Relaxed structures from a DFT study of F on Te's site at the coherent twin boundary on (111) in CdTe (F-43m)

They can include metastable forms and reference structures, such as a clean host or a free molecule. Learned potentials proposed many of the starting structures, and made any amorphous part.

A guest at one site (Cd120FTe119, charge +1), relaxed in r2SCAN:
240
Lattice="13.9106 -8.0313 0 0 16.0625 0 0 0 37.8799" pbc="T T T"
Te 6.959 -4.019 2.829
Te 11.596 -4.019 2.829
Te 0.003 -0.003 2.83
Te 4.638 -0.002 2.83
Te 9.277 -0.003 2.825
Te 2.322 4.013 2.83
Te 6.957 4.012 2.828
Te 11.596 4.013 2.83
Te 0.003 8.031 2.828
Te 4.64 8.029 2.825
Te 9.278 8.028 2.829
Te 2.32 12.046 2.83
Cd 9.278 -5.357 3.766
Cd 2.321 -1.341 3.769
Cd 6.958 -1.34 3.763
Cd 11.596 -1.34 3.761
Cd 0.004 2.674 3.767
Cd 4.64 2.674 3.77
Cd 9.276 2.673 3.762
Cd 2.322 6.691 3.762
Cd 6.958 6.689 3.761
Cd 11.596 6.689 3.767
Cd 0.004 10.707 3.77
Cd 4.639 10.705 3.763
Te 9.279 -5.359 6.613
Te 2.323 -1.343 6.617
Te 6.96 -1.338 6.609
Te 11.597 -1.34 6.606
Te 0.006 2.673 6.614
Te 4.642 2.671 6.617
Te 9.278 2.671 6.608
Te 2.324 6.691 6.608
Te 6.958 6.687 6.606
Te 11.598 6.688 6.614
Te 0.007 10.705 6.617
Te 4.638 10.702 6.609
Cd 11.598 -6.697 7.55
Cd 4.646 -2.683 7.541
Cd 9.279 -2.678 7.542
Cd 11.596 1.336 7.549
Cd 9.276 5.348 7.539
Cd 0.005 5.354 7.539
Cd 4.64 5.35 7.549
Cd 6.958 9.364 7.542
Cd 2.324 1.334 7.555
Cd 6.963 1.336 7.558
Cd 2.324 9.363 7.558
Cd 0.005 13.381 7.555
Te 11.604 -6.701 10.409
Te 4.662 -2.693 10.398
Te 9.282 -2.675 10.396
Te 2.323 1.331 10.415
Te 6.969 1.336 10.413
Te 11.596 1.336 10.404
Te 9.263 5.342 10.396
Te 0.005 5.368 10.396
Te 4.64 5.35 10.404
Te 2.326 9.357 10.414
Te 6.957 9.36 10.396
Te 0.008 13.383 10.415
Cd 9.274 -5.356 11.302
Cd 2.351 -1.359 11.317
Cd 6.968 -1.34 11.345
Cd 11.594 -1.338 11.344
Cd 0.007 2.7 11.313
Cd 4.647 2.675 11.333
Cd 6.955 6.689 11.344
Cd 11.575 6.673 11.313
Cd 0.006 10.699 11.333
Cd 4.644 10.696 11.345
Cd 9.287 2.673 11.358
Cd 2.327 6.681 11.358
Te 9.243 -5.337 14.156
Te 2.389 -1.38 14.188
Te 6.973 -1.338 14.194
Te 11.597 -1.338 14.192
Te 0.006 2.733 14.187
Te 4.659 2.686 14.184
Te 9.3 2.685 14.208
Te 2.324 6.665 14.208
Te 6.956 6.686 14.192
Te 11.546 6.658 14.186
Te 0.003 10.683 14.185
Te 4.645 10.692 14.194
Cd 0.016 -0.01 14.517
Cd 11.537 -4.016 15.099
Cd 4.685 0.032 15.143
Cd 9.284 0.005 15.15
Cd 6.979 4.013 15.148
Cd 0.013 8.011 15.149
Cd 9.246 8.078 15.099
Cd 2.314 11.987 15.143
Cd 6.934 -4.004 15.156
Cd 2.369 4.006 15.189
Cd 11.625 3.976 15.189
Cd 4.637 8.018 15.15
Te 7.007 -4.046 17.991
Te 11.608 -3.954 17.952
Te 4.643 -0.043 17.973
Te 13.908 -0.004 17.986
Te 9.303 0.076 17.989
Te 2.259 3.817 18.016
Te 6.958 4.02 17.986
Te 11.734 4.166 18.016
Te 4.586 7.967 17.989
Te 9.229 7.986 17.951
Te 2.359 12.063 17.973
F 0.672 -0.388 18.502
Cd 4.699 -2.713 18.939
Cd 9.279 -2.597 18.932
Cd 6.938 1.346 18.94
Cd 11.64 1.443 18.929
Cd 4.57 5.26 18.929
Cd 6.889 9.325 18.932
Cd 2.304 9.381 18.94
Cd 2.254 1.083 18.978
Cd 9.304 5.301 18.956
Cd 0.062 5.354 18.956
Cd 0.189 13.569 18.978
Cd 11.063 -6.388 19.15
Te 11.597 -6.695 21.838
Te 4.632 -2.674 21.773
Te 9.272 -2.672 21.765
Te 13.902 -2.652 21.778
Te 2.286 1.311 21.787
Te 6.943 1.335 21.771
Te 11.589 1.367 21.762
Te 4.612 5.344 21.762
Te 9.248 5.35 21.778
Te 2.316 9.384 21.771
Te 6.951 9.37 21.765
Te 0.008 13.429 21.787
Cd 6.948 -1.34 22.731
Cd 11.575 -1.309 22.722
Cd 0.023 2.724 22.745
Cd 4.619 2.668 22.713
Cd 9.258 2.67 22.735
Cd 2.317 6.711 22.735
Cd 6.922 6.694 22.722
Cd 11.564 6.651 22.745
Cd -0.001 10.729 22.713
Cd 4.636 10.717 22.731
Cd 9.246 -5.337 22.759
Cd 2.33 -1.345 22.788
Te 4.622 2.677 25.547
Te 13.904 2.691 25.546
Te 9.261 -5.345 25.577
Te 13.901 -5.349 25.568
Te 2.323 -1.34 25.602
Te 6.953 -1.333 25.561
Te 11.588 -1.327 25.552
Te 9.266 2.681 25.562
Te 2.312 6.7 25.562
Te 6.944 6.693 25.552
Te 11.584 6.7 25.568
Te 4.633 10.709 25.561
Cd 13.907 -8.028 26.525
Cd 6.938 -4.005 26.529
Cd 11.585 -4 26.518
Cd 4.645 0.011 26.531
Cd 9.27 0.004 26.521
Cd 13.905 0.015 26.51
Cd 2.314 4.022 26.52
Cd 6.94 4.015 26.51
Cd 11.585 4.018 26.52
Cd 4.632 8.034 26.521
Cd 9.257 8.032 26.518
Cd 2.314 12.036 26.531
Te 13.906 0.006 29.348
Te 6.949 4.019 29.348
Te 13.905 -8.026 29.36
Te 6.949 -4.011 29.363
Te 11.588 -4.01 29.354
Te 4.636 0.006 29.364
Te 9.271 0.003 29.357
Te 2.315 4.02 29.355
Te 11.588 4.019 29.355
Te 4.633 8.035 29.357
Te 9.268 8.034 29.354
Te 2.314 12.047 29.365
Cd 9.27 -5.351 30.305
Cd 13.907 -5.348 30.306
Cd 2.315 -1.335 30.305
Cd 6.954 -1.334 30.313
Cd 11.591 -1.333 30.306
Cd 4.634 2.684 30.31
Cd 9.267 2.682 30.303
Cd 13.904 2.679 30.31
Cd 2.312 6.698 30.303
Cd 6.951 6.694 30.306
Cd 11.586 6.696 30.306
Cd 4.633 10.71 30.313
Te 9.274 -5.353 33.139
Te 2.317 -1.337 33.141
Te 6.955 -1.337 33.145
Te 11.592 -1.337 33.14
Te -0.001 2.68 33.14
Te 4.635 2.68 33.143
Te 9.271 2.679 33.138
Te 13.908 2.679 33.143
Te 2.316 6.695 33.138
Te 6.954 6.694 33.14
Te 11.59 6.694 33.14
Te 4.636 10.709 33.146
Cd 11.592 -6.691 34.086
Cd 4.635 -2.675 34.088
Cd 9.275 -2.677 34.086
Cd 2.317 1.34 34.086
Cd 6.954 1.341 34.086
Cd 11.589 1.34 34.086
Cd 0 5.357 34.087
Cd 4.634 5.358 34.085
Cd 9.272 5.355 34.086
Cd 2.316 9.371 34.086
Cd 6.956 9.371 34.086
Cd -0.001 13.388 34.086
Te 11.594 -6.694 36.924
Te 4.638 -2.678 36.927
Te 9.276 -2.679 36.924
Te 2.319 1.338 36.925
Te 6.955 1.338 36.925
Te 11.593 1.339 36.924
Te 0.002 5.354 36.926
Te 4.637 5.354 36.924
Te 9.275 5.353 36.925
Te 2.319 9.37 36.925
Te 6.958 9.369 36.924
Te 0.001 13.385 36.925
Cd 6.957 -4.017 37.866
Cd 11.594 -4.017 37.866
Cd 0.002 -0.001 37.867
Cd 4.637 0 37.867
Cd 9.275 -0.001 37.863
Cd 2.32 4.015 37.867
Cd 6.955 4.015 37.865
Cd 11.594 4.015 37.867
Cd 0.001 8.032 37.865
Cd 4.638 8.031 37.863
Cd 9.276 8.03 37.866
Cd 2.319 12.047 37.867
